Relaxed structures from a DFT study of an O vacancy in amorphous In-Ga-Zn oxide (In:Ga:Zn = 1:3:2)

They can include metastable forms and reference structures, such as a clean host or a free molecule. Learned potentials proposed many of the starting structures, and made any amorphous part.

A periodic cell (Ga36In12O95Zn24, charge +2), relaxed in r2SCAN:
167
Lattice="12.8426 0 0 0 12.8426 0 0 0 12.8426" pbc="T T T"
O 8.422 11.818 0.08
O 7.079 1.36 0.233
In 2.223 3.1 0.184
Ga 10.225 12.133 0.244
Ga 5.907 2.809 0.346
In 8.828 2.629 0.39
Zn 10.205 7.731 0.35
O 4.024 8.634 0.375
O 6.412 9.866 0.401
Zn 0.11 5.814 0.473
In 3.514 6.485 0.488
Zn 11.993 2.851 0.579
O 7.231 4.065 0.697
O 0.763 12.057 0.716
O 10.393 3.858 0.857
O 1.575 6.928 1.124
O 2.237 1.276 1.302
O 0.652 4.07 1.298
In 7.319 6.098 1.317
O 11.37 6.544 1.337
O 9.809 9.367 1.285
In 4.511 10.546 1.299
O 4.4 2.879 1.367
Zn 0.643 8.484 1.422
Ga 7.377 12.745 1.406
Zn 7.884 9.496 1.665
O 10.874 12.006 1.94
Zn 4.102 1.003 2.029
O 5.565 12.471 1.988
Ga 10.501 5.148 2.19
O 4.217 5.745 2.297
O 7.009 7.84 2.349
O 8.829 1.383 2.365
O 12.714 9.879 2.448
Ga 1.053 11.346 2.406
Ga 10.89 10.174 2.476
O 2.708 10.591 2.541
O 11.83 2 2.62
O 7.989 11.426 2.643
Zn 0.905 1.628 2.653
O 8.792 5.492 2.739
Ga 10.568 0.726 2.888
Zn 5.141 4.063 2.889
Zn 0.617 4.89 3.06
O 5.167 9.83 3.292
O 6.313 2.477 3.357
Zn 6.258 11.36 3.56
O 11.526 4.748 3.722
O 0.87 12.716 3.659
Ga 3.308 6.162 3.812
Ga 8.082 2.177 3.911
O 1.491 6.376 3.912
Zn 5.903 7.951 3.861
O 3.76 0.713 3.953
O 1.137 3.164 3.98
O 6.302 5.272 4.238
O 10.241 10.134 4.175
In 3.376 9.772 4.4
Zn 8.987 11.617 4.433
Zn 11.994 2.966 4.478
Ga 8.146 5.204 4.468
O 10.191 0.321 4.599
O 3.726 4.459 4.588
O 3.992 7.636 4.718
O 8.894 3.534 4.845
O 11.836 7.576 4.82
Ga 2.197 0.305 4.856
In 5.457 1.356 4.918
Ga 0.805 7.627 5.114
O 1.448 9.374 5.125
Ga 2.391 3.404 5.333
Zn 10.992 5.883 5.283
O 7.188 11.472 5.269
Ga 10.889 9.003 5.436
O 7.533 1.336 5.52
O 6.894 8.364 5.539
O 9.101 6.36 5.552
Ga 5.411 4.625 5.772
O 2.492 11.635 5.86
O 2.124 1.67 6.066
O 4.642 10.22 6.102
O 4.925 2.87 6.249
Ga 6.467 10.004 6.174
Zn 11.175 0.327 6.285
O 11.982 2.274 6.364
Ga 0.824 10.711 6.396
Ga 8.311 7.697 6.53
O 12.046 9.766 6.636
Zn 8.088 2.99 6.747
O 1.509 6.999 6.693
Zn 3.474 7.29 6.688
O 5.213 0.283 6.815
O 7.027 4.622 6.819
O 11.911 5.143 6.806
O 9.59 8.976 6.754
O 1.708 4.017 6.949
Ga 4.035 11.744 6.935
O 4.562 5.704 7.034
O 12.805 12.316 6.963
O 9.658 12.275 7.186
In 7.629 12.681 7.15
Ga 0.921 2.313 7.431
Ga 11.272 3.601 7.555
Ga 0.646 5.696 7.731
Zn 10.323 10.591 7.699
Ga 5.258 1.899 7.838
O 7.033 10.665 7.788
O 9.537 3.408 8.059
O 7.094 1.727 8.196
O 7.525 7.57 8.218
O 1.248 10.163 8.222
Zn 3.459 4.599 8.302
O 3.815 8.313 8.319
Zn 12.591 8.832 8.334
In 6.399 5.825 8.357
O 3.636 11.541 8.663
O 12.468 7.028 8.809
O 1.195 1.268 8.934
O 4.091 2.855 8.871
O 12.565 3.432 8.851
Ga 2.922 9.843 8.86
O 1.921 5.416 9.083
In 0.19 12.177 9.072
O 11.523 10.313 9.267
In 7.065 9.321 9.365
Ga 9.063 4.066 9.713
O 4.784 5.749 9.689
O 11.545 0.861 9.853
Ga 4.227 7.524 9.954
O 5.305 0.735 10.096
O 7.524 5.102 10.051
O 8.552 0.019 10.248
Zn 7.152 1.415 10.2
Ga 0.062 2.148 10.174
O 10.154 5.456 10.243
Ga 11.65 6.532 10.363
O 8.792 9.912 10.487
Ga 4.233 2.159 10.565
O 5.878 8.123 10.613
O 3.479 9.795 10.584
O 6.335 10.921 10.567
Ga 9.985 1.067 10.72
Ga 10.588 9.703 10.736
In 4.461 11.712 10.662
Ga 1.843 5.719 10.847
O 8.874 2.621 10.863
Zn 8.67 6.419 11.04
O 1.113 12.027 10.981
O 2.859 7.245 11.163
Ga 7.925 11.411 11.215
Zn 5.784 5.1 11.254
O 10.844 7.97 11.255
O 5.523 3.185 11.421
O 0.104 5.77 11.403
O 2.859 1.621 11.592
O 0.312 2.474 11.936
Zn 2.482 9.023 12.002
O 11.166 11.031 11.952
O 2.887 4.795 12.089
Ga 0.175 10.983 12.176
O 0.678 9.279 12.445
Ga 2.136 0.11 12.519
Ga 5.787 8.336 12.475
O 10.322 1.081 12.586
O 3.673 11.878 12.62
O 5.637 6.425 12.724
O 8.396 7.147 12.688

A periodic cell (Ga36In12O95Zn24, charge +2), relaxed in HSE06:
167
Lattice="12.8426 0 0 0 12.8426 0 0 0 12.8426" pbc="T T T"
O 8.39 11.78 0.024
In 2.2 3.098 0.157
Ga 10.183 12.118 0.248
O 7.088 1.355 0.288
Ga 5.919 2.81 0.364
Zn 10.219 7.732 0.358
O 4.002 8.619 0.36
O 6.376 9.841 0.417
In 8.835 2.611 0.46
Zn 0.122 5.832 0.474
In 3.511 6.478 0.497
Zn 12.005 2.879 0.592
O 7.243 4.059 0.706
O 0.778 12.059 0.722
O 10.394 3.862 0.859
O 1.584 6.953 1.11
O 2.239 1.291 1.283
O 0.664 4.084 1.298
In 7.335 6.093 1.302
O 11.373 6.536 1.345
O 9.81 9.374 1.284
In 4.47 10.512 1.296
Ga 7.279 12.645 1.311
O 4.418 2.872 1.383
Zn 0.659 8.515 1.418
Zn 7.88 9.453 1.64
O 10.841 12.013 1.937
O 5.507 12.42 1.943
Zn 4.093 1.011 2.035
Ga 10.502 5.146 2.193
O 4.204 5.75 2.303
O 8.904 1.487 2.41
O 7.022 7.81 2.354
Ga 1.059 11.349 2.409
O 12.706 9.899 2.452
Ga 10.885 10.185 2.475
O 2.691 10.55 2.546
O 11.861 1.996 2.628
O 7.963 11.454 2.603
Zn 0.929 1.634 2.659
O 8.791 5.481 2.737
Ga 10.582 0.744 2.891
Zn 5.125 4.066 2.904
Zn 0.612 4.896 3.068
O 5.149 9.81 3.284
O 6.316 2.488 3.377
Zn 6.245 11.336 3.533
O 11.52 4.752 3.729
O 0.915 12.722 3.653
Ga 3.304 6.165 3.819
Ga 8.086 2.204 3.92
O 1.492 6.394 3.905
Zn 5.909 7.947 3.861
O 3.793 0.691 3.963
O 1.147 3.178 3.985
O 10.219 10.113 4.162
O 6.3 5.282 4.262
In 3.376 9.751 4.402
Zn 8.98 11.624 4.392
Zn 12.012 2.971 4.477
Ga 8.143 5.218 4.463
O 10.225 0.284 4.591
O 3.719 4.469 4.598
O 3.988 7.632 4.725
O 11.842 7.585 4.842
Ga 2.225 0.304 4.862
In 5.471 1.37 4.921
O 8.873 3.557 4.872
Ga 0.81 7.631 5.121
O 1.462 9.374 5.147
O 7.184 11.482 5.241
Ga 2.387 3.414 5.341
Zn 10.99 5.893 5.295
Ga 10.892 9.015 5.436
O 7.539 1.339 5.518
O 6.905 8.391 5.527
O 9.09 6.37 5.553
Ga 5.412 4.634 5.786
O 2.485 11.648 5.885
O 2.119 1.678 6.053
O 4.643 10.244 6.077
O 4.922 2.877 6.239
Ga 6.463 10.024 6.155
Zn 11.17 0.321 6.292
O 11.983 2.279 6.37
Ga 0.83 10.715 6.418
Ga 8.309 7.714 6.519
O 12.049 9.774 6.631
O 1.51 6.981 6.688
Zn 3.472 7.274 6.696
O 5.203 0.295 6.804
Zn 8.1 3.006 6.754
O 11.91 5.145 6.819
O 9.6 8.972 6.757
O 7.005 4.609 6.854
Ga 4.039 11.75 6.935
O 1.704 4.006 6.956
O 12.794 12.306 6.993
O 4.56 5.694 7.051
In 7.636 12.681 7.123
O 9.649 12.277 7.198
Ga 0.913 2.309 7.424
Ga 11.274 3.604 7.562
Ga 0.647 5.694 7.738
Zn 10.319 10.593 7.707
Ga 5.267 1.913 7.811
O 7.028 10.673 7.769
O 9.544 3.416 8.073
O 7.084 1.702 8.185
O 7.502 7.576 8.196
O 1.261 10.161 8.227
Zn 3.463 4.578 8.32
O 3.817 8.313 8.318
Zn 12.595 8.842 8.333
In 6.405 5.826 8.367
O 3.676 11.526 8.664
O 12.479 7.035 8.813
O 1.179 1.272 8.927
O 4.122 2.83 8.888
O 12.56 3.43 8.853
Ga 2.933 9.844 8.855
O 1.917 5.394 9.089
In 0.174 12.192 9.085
In 7.056 9.315 9.335
O 11.532 10.32 9.271
Ga 9.07 4.067 9.727
O 4.798 5.75 9.688
O 11.545 0.87 9.88
Ga 4.229 7.518 9.944
O 7.537 5.115 10.054
O 8.574 0.025 10.226
O 5.332 0.709 10.186
Zn 7.168 1.409 10.177
Ga 0.06 2.155 10.171
O 10.169 5.455 10.239
Ga 11.656 6.537 10.359
O 8.807 9.908 10.416
Ga 4.255 2.135 10.583
O 5.872 8.13 10.601
O 3.474 9.793 10.578
O 6.347 10.895 10.55
Ga 9.983 1.083 10.736
Ga 10.594 9.703 10.73
In 4.48 11.684 10.669
Ga 1.842 5.721 10.847
O 8.867 2.621 10.863
Zn 8.694 6.422 11.039
O 1.083 12.041 10.985
O 2.863 7.238 11.144
Ga 7.95 11.403 11.138
O 10.841 7.973 11.247
Zn 5.789 5.097 11.255
O 0.109 5.792 11.403
O 5.508 3.189 11.451
O 2.852 1.621 11.583
O 0.305 2.5 11.928
Zn 2.462 9.005 11.975
O 11.148 11.03 11.958
O 2.868 4.805 12.107
Ga 0.158 11.004 12.186
O 0.671 9.306 12.445
Ga 2.143 0.106 12.51
Ga 5.757 8.332 12.459
O 10.28 1.062 12.597
O 3.655 11.849 12.602
O 5.636 6.429 12.726
O 8.42 7.128 12.695

A periodic cell (Ga36In12O95Zn24, charge +2), relaxed in r2SCAN:
167
Lattice="12.8426 0 0 0 12.8426 0 0 0 12.8426" pbc="T T T"
O 8.425 11.806 0.105
In 2.223 3.084 0.209
O 7.079 1.345 0.254
Ga 10.227 12.118 0.268
In 8.828 2.614 0.412
Ga 5.908 2.795 0.37
Zn 10.207 7.717 0.377
O 4.026 8.619 0.402
O 6.413 9.854 0.423
Zn 0.111 5.8 0.498
In 3.516 6.47 0.512
Zn 11.993 2.837 0.604
O 7.232 4.05 0.723
O 0.764 12.042 0.741
O 10.393 3.843 0.883
O 1.577 6.914 1.146
O 2.237 1.262 1.329
O 0.653 4.056 1.323
In 7.32 6.083 1.341
O 9.809 9.353 1.31
In 4.512 10.532 1.324
O 4.401 2.864 1.391
O 11.371 6.529 1.364
Zn 0.644 8.469 1.448
Ga 7.382 12.733 1.433
Zn 7.884 9.484 1.69
O 10.876 11.992 1.964
O 5.567 12.457 2.011
Zn 4.104 0.989 2.054
Ga 10.501 5.134 2.215
O 4.216 5.729 2.321
O 8.826 1.365 2.387
O 7.003 7.827 2.367
Ga 1.053 11.331 2.431
O 12.714 9.864 2.473
Ga 10.89 10.159 2.5
O 11.828 1.986 2.646
O 2.708 10.576 2.565
Zn 0.903 1.613 2.678
O 7.991 11.409 2.668
O 8.793 5.48 2.765
Ga 10.568 0.711 2.911
Zn 5.141 4.047 2.914
Zn 0.616 4.875 3.085
O 5.168 9.816 3.318
O 6.313 2.459 3.382
Zn 6.258 11.348 3.583
O 11.526 4.734 3.748
O 0.872 12.701 3.684
Ga 3.308 6.147 3.837
Ga 8.083 2.16 3.937
O 1.491 6.361 3.936
Zn 5.903 7.938 3.884
O 3.764 0.694 3.979
O 1.135 3.148 4.006
O 10.242 10.121 4.2
O 6.303 5.255 4.261
In 3.377 9.759 4.425
Zn 11.992 2.952 4.503
Ga 8.146 5.188 4.493
Zn 8.986 11.604 4.459
O 10.189 0.31 4.623
O 3.726 4.443 4.612
O 3.993 7.621 4.742
O 11.837 7.563 4.842
Ga 2.199 0.291 4.88
In 5.459 1.341 4.945
O 8.896 3.518 4.867
Ga 0.806 7.613 5.138
O 1.448 9.361 5.149
Zn 10.993 5.87 5.308
O 7.186 11.461 5.293
Ga 2.389 3.39 5.358
O 7.535 1.323 5.548
Ga 10.89 8.989 5.459
O 9.101 6.346 5.576
O 6.896 8.352 5.56
Ga 5.412 4.61 5.796
O 2.493 11.621 5.886
O 2.126 1.656 6.09
O 4.642 10.204 6.129
Ga 6.468 9.991 6.197
Zn 11.174 0.315 6.309
O 4.929 2.856 6.276
O 11.982 2.26 6.389
Ga 0.823 10.697 6.42
Ga 8.311 7.683 6.553
O 1.509 6.987 6.717
Zn 3.474 7.276 6.711
O 12.046 9.752 6.659
O 5.215 0.268 6.844
Zn 8.088 2.976 6.772
O 7.029 4.61 6.841
O 11.911 5.13 6.833
O 9.592 8.96 6.778
O 1.708 4.003 6.974
Ga 4.036 11.729 6.961
O 12.805 12.302 6.989
O 4.564 5.69 7.057
O 9.657 12.26 7.21
In 7.628 12.667 7.176
Ga 0.921 2.299 7.456
Ga 11.273 3.588 7.581
Zn 10.323 10.577 7.722
Ga 0.647 5.684 7.757
O 7.037 10.649 7.811
Ga 5.259 1.885 7.866
O 9.538 3.393 8.085
O 7.095 1.714 8.223
O 7.524 7.557 8.242
O 1.248 10.149 8.247
Zn 3.46 4.587 8.326
O 3.813 8.297 8.345
In 6.399 5.811 8.38
Zn 12.59 8.819 8.358
O 3.635 11.527 8.688
O 12.47 7.016 8.835
O 4.09 2.842 8.896
O 12.566 3.42 8.877
Ga 2.922 9.828 8.884
O 1.194 1.254 8.959
O 1.921 5.403 9.107
In 0.189 12.163 9.097
O 11.522 10.299 9.291
In 7.065 9.307 9.39
Ga 9.063 4.051 9.738
O 4.785 5.736 9.712
O 11.545 0.847 9.878
Ga 4.228 7.511 9.98
O 5.304 0.722 10.12
O 7.525 5.088 10.075
Zn 7.151 1.4 10.227
Ga 0.061 2.135 10.198
O 8.552 0.004 10.273
O 10.157 5.44 10.267
Ga 11.652 6.518 10.389
O 8.791 9.897 10.514
Ga 4.233 2.146 10.59
O 5.879 8.109 10.639
O 3.481 9.779 10.608
O 6.335 10.912 10.588
Ga 9.984 1.052 10.745
In 4.461 11.698 10.688
Ga 10.587 9.687 10.761
O 8.873 2.607 10.889
Ga 1.843 5.704 10.872
O 1.113 12.012 11.005
Zn 8.674 6.404 11.065
O 2.861 7.23 11.189
Ga 7.925 11.396 11.241
Zn 5.785 5.087 11.277
O 10.844 7.955 11.28
O 5.523 3.171 11.445
O 0.104 5.754 11.427
O 2.86 1.605 11.617
O 0.312 2.459 11.961
Zn 2.484 9.008 12.028
O 11.167 11.015 11.976
O 2.888 4.779 12.113
Ga 0.177 10.968 12.2
Ga 2.136 0.096 12.545
Ga 5.79 8.32 12.502
O 0.679 9.264 12.47
O 10.323 1.066 12.61
O 3.673 11.864 12.645
O 5.638 6.409 12.749
O 8.398 7.131 12.713

A periodic cell (Ga36In12O95Zn24, charge +2), relaxed in HSE06:
167
Lattice="12.8426 0 0 0 12.8426 0 0 0 12.8426" pbc="T T T"
O 8.391 11.766 0.049
In 2.2 3.083 0.182
O 7.088 1.341 0.313
Ga 10.184 12.103 0.273
Ga 5.919 2.796 0.389
Zn 10.22 7.718 0.383
O 4.003 8.605 0.385
O 6.377 9.827 0.442
In 8.835 2.597 0.484
Zn 0.123 5.817 0.499
In 3.511 6.464 0.522
Zn 12.005 2.864 0.617
O 7.243 4.044 0.731
O 0.778 12.045 0.746
O 10.394 3.847 0.884
O 1.584 6.939 1.135
O 2.24 1.277 1.308
O 0.664 4.07 1.322
In 7.336 6.079 1.327
O 9.811 9.359 1.309
In 4.471 10.498 1.321
Ga 7.28 12.631 1.337
O 4.419 2.858 1.408
O 11.373 6.522 1.369
Zn 0.66 8.5 1.442
Zn 7.88 9.439 1.664
O 10.841 11.999 1.961
O 5.508 12.406 1.968
Zn 4.093 0.997 2.06
Ga 10.502 5.132 2.218
O 4.205 5.736 2.328
O 8.905 1.472 2.435
O 7.022 7.796 2.378
Ga 1.059 11.335 2.434
O 12.707 9.885 2.476
Ga 10.886 10.171 2.5
O 2.692 10.536 2.571
O 7.963 11.439 2.628
Zn 0.929 1.62 2.683
O 11.861 1.982 2.653
O 8.791 5.467 2.761
Ga 10.582 0.73 2.916
Zn 5.126 4.051 2.928
Zn 0.612 4.882 3.092
O 5.149 9.796 3.308
O 6.317 2.473 3.402
Zn 6.246 11.322 3.558
O 0.915 12.708 3.678
O 11.521 4.738 3.753
Ga 3.304 6.151 3.843
Ga 8.086 2.189 3.945
O 1.492 6.38 3.929
Zn 5.91 7.933 3.885
O 3.793 0.677 3.989
O 1.147 3.164 4.009
O 10.219 10.099 4.187
O 6.3 5.267 4.286
In 3.376 9.737 4.427
Zn 8.98 11.61 4.417
Zn 12.013 2.957 4.502
Ga 8.144 5.204 4.487
O 10.225 0.27 4.616
O 3.719 4.455 4.623
O 3.989 7.617 4.75
Ga 2.225 0.289 4.887
In 5.471 1.356 4.946
O 8.874 3.542 4.897
O 11.842 7.571 4.867
Ga 0.811 7.617 5.146
O 1.463 9.359 5.171
Zn 10.991 5.879 5.32
O 7.184 11.468 5.266
Ga 2.388 3.4 5.366
O 7.54 1.324 5.544
Ga 10.892 9.001 5.46
O 9.09 6.355 5.578
O 6.906 8.377 5.552
Ga 5.413 4.619 5.811
O 2.486 11.634 5.91
O 2.119 1.664 6.078
O 4.644 10.229 6.102
Ga 6.464 10.01 6.18
Zn 11.171 0.307 6.316
O 4.923 2.863 6.264
O 11.983 2.265 6.395
Ga 0.83 10.701 6.442
Ga 8.31 7.699 6.544
O 1.51 6.967 6.712
Zn 3.472 7.26 6.721
O 12.05 9.76 6.656
O 5.204 0.281 6.829
Zn 8.1 2.991 6.779
O 11.91 5.131 6.844
O 9.6 8.958 6.781
O 7.006 4.595 6.878
O 1.705 3.992 6.981
Ga 4.04 11.736 6.959
O 12.794 12.292 7.018
O 4.56 5.68 7.075
In 7.637 12.667 7.147
O 9.65 12.263 7.223
Ga 0.913 2.295 7.449
Ga 11.275 3.59 7.587
Zn 10.32 10.579 7.731
Ga 5.267 1.898 7.836
Ga 0.648 5.68 7.763
O 7.028 10.659 7.794
O 9.544 3.401 8.098
O 7.085 1.688 8.21
O 7.503 7.562 8.221
Zn 3.464 4.564 8.345
O 3.817 8.298 8.343
O 1.261 10.147 8.252
In 6.406 5.812 8.392
Zn 12.595 8.828 8.358
O 3.676 11.511 8.689
O 12.48 7.021 8.838
O 4.122 2.817 8.912
O 12.561 3.416 8.877
Ga 2.933 9.83 8.88
O 1.179 1.257 8.952
O 1.918 5.38 9.114
In 0.174 12.178 9.11
O 11.532 10.306 9.296
In 7.056 9.301 9.36
O 4.799 5.736 9.713
Ga 9.071 4.053 9.752
O 11.545 0.856 9.904
Ga 4.23 7.504 9.969
O 7.538 5.1 10.078
O 5.332 0.695 10.21
Zn 7.168 1.393 10.202
Ga 0.06 2.14 10.196
O 8.574 0.011 10.251
O 10.169 5.441 10.264
Ga 11.657 6.522 10.384
O 8.808 9.893 10.442
Ga 4.256 2.121 10.608
O 5.872 8.115 10.626
O 3.475 9.779 10.602
O 6.347 10.881 10.575
In 4.481 11.67 10.694
Ga 9.983 1.069 10.761
Ga 10.595 9.688 10.755
O 8.867 2.607 10.888
Ga 1.842 5.706 10.871
O 1.084 12.027 11.01
Zn 8.695 6.407 11.063
O 2.864 7.224 11.169
Ga 7.951 11.389 11.164
Zn 5.79 5.082 11.28
O 10.841 7.959 11.271
O 0.109 5.777 11.427
O 5.508 3.175 11.476
O 2.853 1.607 11.608
O 0.305 2.485 11.952
Zn 2.462 8.991 11.999
O 11.149 11.015 11.983
O 2.869 4.791 12.131
Ga 0.158 10.99 12.211
Ga 2.144 0.091 12.535
Ga 5.757 8.317 12.483
O 0.672 9.291 12.47
O 10.281 1.048 12.621
O 3.655 11.835 12.627
O 8.421 7.113 12.72
O 5.636 6.414 12.751

A periodic cell (Ga36In12O95Zn24), relaxed in r2SCAN:
167
Lattice="12.8426 0 0 0 12.8426 0 0 0 12.8426" pbc="T T T"
O 8.244 7.207 -0.001
O 8.353 11.81 0.124
In 2.192 3.104 0.16
O 7.107 1.471 0.251
Ga 5.959 2.954 0.341
O 4.013 8.647 0.293
Ga 10.178 12.196 0.26
In 8.845 2.748 0.436
Zn 10.104 7.711 0.401
Zn 0.082 5.8 0.507
In 3.458 6.486 0.463
O 6.407 9.735 0.499
Zn 12.034 2.806 0.701
O 7.266 4.202 0.737
O 0.8 12.037 0.73
O 10.455 3.876 0.946
O 1.544 6.937 1.101
O 2.257 1.281 1.259
O 4.411 2.994 1.278
O 0.67 4.087 1.334
O 9.812 9.398 1.322
In 4.502 10.535 1.273
O 11.345 6.578 1.365
Zn 0.62 8.487 1.36
Zn 8.036 10.058 1.369
Ga 7.273 0.091 1.485
In 7.117 6.275 1.612
O 5.441 12.525 1.889
Zn 4.125 1.168 2.03
O 10.81 12.013 1.958
Ga 10.507 5.187 2.26
O 4.122 5.724 2.275
O 8.861 1.432 2.384
O 12.721 9.872 2.421
Ga 1.14 11.27 2.386
Ga 10.922 10.195 2.504
O 2.762 10.453 2.533
O 11.899 1.932 2.656
O 7.847 11.6 2.687
Zn 1.025 1.57 2.756
O 8.82 5.584 2.82
Ga 10.568 0.743 2.922
Zn 5.06 4.011 2.921
Zn 0.646 4.803 3.139
O 5.257 9.691 3.23
O 6.313 2.303 3.27
Zn 6.213 7.976 3.506
O 1.125 12.622 3.627
Zn 6.055 11.424 3.658
O 11.53 4.719 3.778
Ga 3.281 6.137 3.829
O 3.485 1.664 3.854
Ga 8.05 2.152 3.941
O 1.453 6.348 3.908
O 1.1 3.088 4.052
O 6.331 5.045 4.228
O 10.223 10.122 4.18
In 3.446 9.679 4.449
Zn 8.952 11.615 4.434
Ga 8.159 5.136 4.51
O 10.216 0.273 4.626
Zn 12.022 2.945 4.552
O 3.748 4.435 4.562
Ga 2.624 0.084 4.682
O 4.471 12.234 4.662
O 3.887 7.581 4.786
In 5.415 1.266 4.894
O 8.924 3.476 4.856
O 11.803 7.553 4.878
Ga 0.797 7.609 5.095
O 1.404 9.342 5.072
Ga 2.625 3.022 5.169
Zn 11.007 5.837 5.347
O 7.049 8.338 5.321
O 7.237 11.403 5.298
O 7.516 1.326 5.543
Ga 10.886 9.007 5.462
O 9.114 6.252 5.64
Ga 5.367 4.556 5.769
O 2.483 11.453 5.895
O 2.269 1.307 6.037
Ga 6.544 9.895 6.141
O 4.89 2.786 6.24
O 4.714 9.989 6.207
Zn 11.138 0.301 6.346
Ga 0.828 10.726 6.397
O 12.007 2.236 6.466
Ga 8.303 7.638 6.509
O 12.006 9.847 6.641
O 1.424 7.011 6.729
Zn 3.428 7.213 6.684
Ga 4.18 11.694 6.738
Zn 8.09 2.99 6.786
O 1.838 3.674 6.821
O 6.976 4.598 6.823
O 9.601 8.906 6.793
O 11.956 5.09 6.864
O 5.39 0.233 7.007
O 4.479 5.598 7.04
O 12.812 12.373 7.015
Ga 1.039 1.993 7.206
In 7.579 12.663 7.158
O 9.623 12.298 7.268
Ga 11.343 3.562 7.689
Zn 10.218 10.572 7.725
Ga 0.494 5.869 7.838
O 7.146 10.561 7.768
Ga 5.304 1.893 7.863
O 9.538 3.508 8.043
Zn 3.224 4.393 8.078
O 7.381 7.561 8.12
O 1.213 10.176 8.243
O 7.139 1.816 8.253
O 3.736 8.247 8.288
In 6.291 5.783 8.354
Zn 12.542 8.916 8.368
O 3.711 11.509 8.522
Ga 2.942 9.853 8.725
O 1.05 1.399 8.936
O 4.135 2.858 8.887
O 12.337 7.122 8.89
O 1.789 5.304 9.031
In 0.125 12.232 9.109
O 12.103 3.683 9.324
O 11.456 10.356 9.295
In 7.069 9.291 9.371
Ga 9.103 4.149 9.709
O 4.711 5.782 9.701
O 11.504 0.864 9.912
Ga 4.177 7.558 9.946
O 7.473 5.094 10.04
O 5.329 0.726 10.148
Zn 7.131 1.572 10.249
Ga 12.795 2.255 10.214
O 8.499 0.11 10.313
O 10.014 5.586 10.418
Ga 11.562 6.567 10.472
O 3.496 9.75 10.468
O 8.775 9.953 10.521
Ga 4.252 2.156 10.573
O 5.879 8.098 10.598
O 6.312 10.878 10.612
In 4.437 11.696 10.554
Ga 9.95 1.146 10.754
Ga 1.799 5.704 10.795
Ga 10.568 9.738 10.791
O 8.895 2.718 10.897
O 1.087 12.056 10.974
O 2.776 7.25 11.12
Zn 5.68 5.11 11.228
Ga 7.89 11.473 11.191
Zn 8.417 6.313 11.258
O 5.599 3.175 11.378
O 0.08 5.815 11.429
O 10.859 8.046 11.383
O 2.858 1.627 11.564
Zn 2.478 9.071 11.924
O 0.296 2.421 12.002
O 2.851 4.785 12.032
O 11.14 11.085 11.992
Ga 0.159 11.021 12.181
Ga 5.782 8.275 12.449
O 0.678 9.316 12.404
Ga 2.159 0.116 12.511
O 3.623 11.786 12.522
O 10.269 1.126 12.624
O 5.554 6.399 12.707
